Relaxed structures: Fm-3m LaMg3(110) on Pnma Ca2Ge(011)

2 cells of LaMg3(110) on 1 of Ca2Ge(011), with [001] along [100]; the film is strained by +1.9% and −3.4% in the plane and +0.0% along its normal. The learned potential PET-MAD placed the film on the substrate, for up to three pairs of terminations. DFT then relaxed up to 6 Å on each side of the interface, with the rest of the substrate held and the rest of the film rigid, and the same atoms of each slab alone.

The interface (48 Ca, 24 Ge, 10 La and 30 Mg atoms), relaxed in r2SCAN+rVV10:
112
Lattice="7.6155 0 0 0 10.2095 0 0 0 50.4" pbc="T T F"
Ca 3.221 3.78 6.619
Ca 0.574 8.887 6.626
Ca 6.296 1.536 7.322
Ca 5.124 6.643 7.321
Ge 1.701 1.372 7.57
Ge 2.105 6.477 7.569
Ge 5.499 4.047 8.703
Ca 2.976 9.109 8.747
Ge 5.92 9.154 8.706
Ca 0.832 4.005 8.751
Ca 3.775 2.023 9.978
Ca 0.034 7.133 9.982
Ca 0.181 0.772 10.457
Ca 3.627 5.876 10.455
Ca 6.441 3.888 11.599
Ca 4.983 8.993 11.599
Ge 1.877 3.675 11.713
Ge 1.931 8.78 11.713
Ge 5.685 1.345 12.962
Ge 5.738 6.449 12.962
Ca 2.633 1.132 13.076
Ca 1.175 6.237 13.076
Ca 3.948 4.218 14.158
Ca 7.475 9.322 14.158
Ca 0.141 3.081 14.767
Ca 3.667 8.185 14.767
Ca 4.983 1.061 15.85
Ca 6.441 6.166 15.85
Ge 1.931 0.849 15.963
Ge 1.877 5.954 15.963
Ge 5.685 3.623 17.213
Ge 5.738 8.728 17.213
Ca 2.633 3.411 17.326
Ca 1.175 8.515 17.326
Ca 7.475 1.391 18.409
Ca 3.948 6.496 18.409
Ca 3.667 0.254 19.018
Ca 0.141 5.359 19.018
Ca 4.983 3.339 20.101
Ca 6.441 8.444 20.101
Ge 1.931 3.127 20.214
Ge 1.877 8.232 20.214
Ge 5.738 0.796 21.463
Ge 5.685 5.901 21.463
Ca 1.175 0.584 21.577
Ca 2.633 5.689 21.577
Ca 7.475 3.669 22.659
Ca 3.948 8.774 22.659
Ca 3.667 2.532 23.269
Ca 0.141 7.637 23.269
Ca 6.441 0.513 24.351
Ca 4.983 5.617 24.351
Ge 1.877 0.3 24.465
Ge 1.931 5.405 24.465
Ge 5.738 3.075 25.714
Ca 2.624 7.989 25.723
Ge 5.685 8.179 25.714
Ca 1.121 2.848 25.845
Ca 7.53 5.886 26.902
Ca 4.008 0.917 27.042
Ca 3.82 4.622 27.406
Ca 0.065 10.014 27.403
Ge 1.751 7.768 28.486
Ca 4.641 7.88 28.546
Ge 2.026 2.604 28.648
Ca 7.058 2.808 29.868
Ge 5.486 0.085 30.16
Ca 2.289 10.109 30.247
Ge 5.296 5.433 30.338
Ca 2.147 5.476 30.286
Ca 7.229 7.784 30.416
Ca 3.902 2.697 30.918
Mg 4.437 7.766 32.259
La 6.828 0.033 32.956
Mg 1.218 2.708 33.114
La 6.867 5.398 33.061
Mg 1.494 7.822 33.137
Mg 3.191 0.249 33.499
Mg 3.187 5.149 33.493
Mg 5.384 2.715 33.684
Mg 1.205 0.087 35.79
Mg 1.251 5.332 35.838
La 3.413 7.824 35.766
Mg 7.03 7.808 35.847
Mg 5.277 0.254 35.888
La 3.176 2.694 35.922
Mg 5.238 5.162 35.913
Mg 7.178 2.719 36.014
Mg 3.271 0.157 38.538
La 7.078 0.156 38.539
Mg 1.401 2.71 38.538
Mg 5.14 2.709 38.539
Mg 3.271 5.262 38.538
La 7.078 5.261 38.539
Mg 1.401 7.815 38.538
Mg 5.14 7.814 38.539
Mg 1.304 0.157 41.133
Mg 5.235 0.157 41.132
Mg 1.304 5.262 41.133
Mg 5.235 5.262 41.132
La 3.265 2.71 41.168
Mg 7.08 2.707 41.178
La 3.265 7.815 41.168
Mg 7.08 7.812 41.178
Mg 3.266 0.158 43.52
Mg 3.266 5.262 43.52
La 7.076 0.156 43.765
Mg 1.488 2.71 43.841
Mg 5.05 2.711 43.84
La 7.076 5.261 43.765
Mg 1.488 7.815 43.841
Mg 5.05 7.816 43.84

The strained slab of Fm-3m LaMg3(110) alone (10 La and 30 Mg atoms), relaxed in r2SCAN+rVV10:
40
Lattice="7.6155 0 0 0 10.2095 0 0 0 24" pbc="T T F"
Mg 1.456 2.72 6.631
Mg 5.031 2.72 6.627
Mg 1.435 7.825 6.641
Mg 5.052 7.825 6.638
La 7.051 0.175 6.72
La 7.052 5.266 6.719
Mg 3.245 0.163 6.969
Mg 3.245 5.277 6.969
La 3.246 2.721 9.35
Mg 7.052 2.72 9.334
Mg 7.052 7.825 9.337
Mg 1.285 0.167 9.402
Mg 5.205 0.167 9.403
Mg 1.283 5.272 9.402
Mg 5.207 5.273 9.402
La 3.245 7.824 9.351
Mg 3.246 0.167 12.021
La 7.053 0.166 12.022
Mg 1.376 2.72 12.022
Mg 5.115 2.719 12.023
Mg 3.246 5.272 12.021
La 7.053 5.271 12.022
Mg 1.376 7.825 12.022
Mg 5.115 7.824 12.023
Mg 1.278 0.167 14.617
Mg 5.21 0.167 14.616
Mg 1.278 5.272 14.617
Mg 5.21 5.272 14.616
La 3.24 2.72 14.652
Mg 7.055 2.717 14.661
La 3.24 7.825 14.652
Mg 7.055 7.822 14.661
Mg 3.241 0.168 17.003
Mg 3.241 5.272 17.003
La 7.051 0.166 17.249
La 7.051 5.271 17.249
Mg 1.463 2.72 17.325
Mg 5.025 2.721 17.324
Mg 1.463 7.825 17.325
Mg 5.025 7.826 17.324
